Relaxed point defects in Na4Ti5O12 (Cm)

Each is one defect in a periodic cell, named by the atoms that it adds and removes. Nearby atoms may have rearranged, and its site needn't be the most stable one. Unless it was free, the lattice is the bulk crystal's, which may come from another functional.

One Ti vacancy (Na24O72Ti29), relaxed in r2SCAN:
125
Lattice="0.3259 -8.7847 -6.2466 -0.3259 -8.7847 6.2466 -12.5618 7.3206 -13.1462" pbc="T T T"
O -9.163 -3.135 -15.893
Na -9.623 -1.46 -14.392
Na -9.742 -4.412 -14.157
O -11.513 -5.916 -13.911
O -11.59 -2.928 -13.88
O -11.59 0 -13.881
O -11.511 2.99 -13.911
Ti -12.416 -7.189 -13.087
Ti -12.466 -1.463 -13.113
Ti -12.416 4.262 -13.09
O -9.001 -5.781 -12.431
O -9.021 -2.904 -12.406
O -9.022 -0.021 -12.403
Ti -7.128 -5.882 -12.258
Ti -7.126 -2.943 -12.235
O -11.381 -4.425 -11.465
O -11.382 1.498 -11.463
O -11.439 -7.5 -11.433
O -11.368 -1.463 -11.448
O -11.441 4.573 -11.436
Ti -9.636 -4.449 -11.07
Ti -9.637 1.517 -11.064
Ti -9.625 -7.512 -10.983
O -7.302 -7.309 -11.006
O -7.289 -4.382 -11.004
Ti -9.62 -1.464 -11.04
O -7.301 -1.464 -11.002
Na -12.696 -2.972 -10.092
Na -12.698 0.046 -10.091
O -9.533 -5.826 -9.846
O -9.511 -2.93 -9.836
O -9.512 0.003 -9.834
O -9.532 2.901 -9.849
O -9.473 -8.573 -9.644
Na -7.122 -8.798 -9.23
Na -7.108 -5.88 -9.229
Na -7.074 -2.921 -9.217
Na -7.05 0.001 -9.221
O -4.845 -8.787 -8.439
O -4.886 -5.865 -8.424
O -4.84 -2.924 -8.428
Ti -2.553 -5.86 -8.298
Na -9.937 -4.4 -7.995
Na -9.935 1.479 -7.994
Na -10.07 -7.3 -7.91
O -11.919 -2.883 -7.73
Na -9.988 -1.464 -7.747
O -11.92 -0.043 -7.73
O -7.127 -13.161 -7.352
O -7.139 -10.243 -7.35
O -7.112 -4.424 -7.364
O -7.155 -1.463 -7.355
O -7.11 1.498 -7.365
O -7.125 -7.336 -7.349
Ti -5.068 -10.281 -7.18
Ti -5.063 -7.275 -7.162
Ti -5.073 -4.366 -7.224
Ti -5.032 -1.458 -7.121
O -3.182 -10.242 -7.001
O -3.175 -7.336 -6.998
O -3.168 -4.416 -6.987
O -9.33 -5.928 -6.188
O -9.298 -3.084 -6.234
O -9.306 0.156 -6.237
Ti -7.449 -8.778 -6.003
Ti -7.472 -5.837 -6.002
Ti -7.518 -2.894 -5.974
Ti -7.529 -0.034 -5.985
O -5.434 -11.699 -5.913
O -5.436 -8.792 -5.917
O -5.422 -5.872 -5.911
O -5.399 -2.943 -5.937
O -5.405 0.013 -5.931
O -0.824 -9.928 -5.342
O -0.823 -7.64 -5.339
Na -2.721 -11.736 -5.136
Na -3.05 -8.788 -5.118
Na -2.722 -5.832 -5.137
Na -2.824 -2.947 -5.129
O -7.617 -7.326 -4.76
O -7.626 -4.405 -4.753
O -7.491 -1.462 -4.78
O -0.125 -8.785 -4.742
Ti -9.955 -4.196 -4.739
O -2.831 -13.183 -3.268
O -2.842 -10.257 -3.265
O -2.838 -7.309 -3.268
O -2.832 -4.384 -3.265
O -2.993 -1.49 -3.337
Na 0.143 -13.167 -3.081
Na 0.146 -4.4 -3.081
Na -7.41 -5.84 -2.985
Na -7.492 -2.904 -2.976
Na 0.046 -10.317 -2.899
Na 0.042 -7.25 -2.902
Ti -3.133 0.001 -2.275
O -5.159 -8.785 -2.17
O -5.161 -5.846 -2.184
O -5.229 -2.927 -2.179
Ti -2.899 -11.729 -2.083
Ti -2.894 -8.781 -2.077
Ti -2.896 -5.842 -2.081
Ti -2.875 -2.922 -2.053
O -1.2 -14.709 -1.521
O -1.187 -11.744 -1.547
O -1.203 -8.784 -1.526
O -1.183 -5.821 -1.548
O -1.196 -2.859 -1.524
Ti -5.389 -4.409 -0.98
Ti -5.371 -7.344 -0.923
O -3.487 -10.255 -0.717
O -3.486 -7.305 -0.727
O -3.496 -4.366 -0.733
Ti -0.118 -11.648 0.13
Ti -0.118 -5.918 0.132
O -5.753 -5.839 0.322
O -0.993 -13.247 0.856
O -1.035 -10.285 0.893
O -1.035 -7.283 0.892
O -0.992 -4.322 0.854
Na -2.867 -8.78 1.047
Na -3.167 -5.843 1.117
O -3.32 -7.296 2.909
O -1.549 -8.785 4.274
Ti -0.453 -8.784 5.685
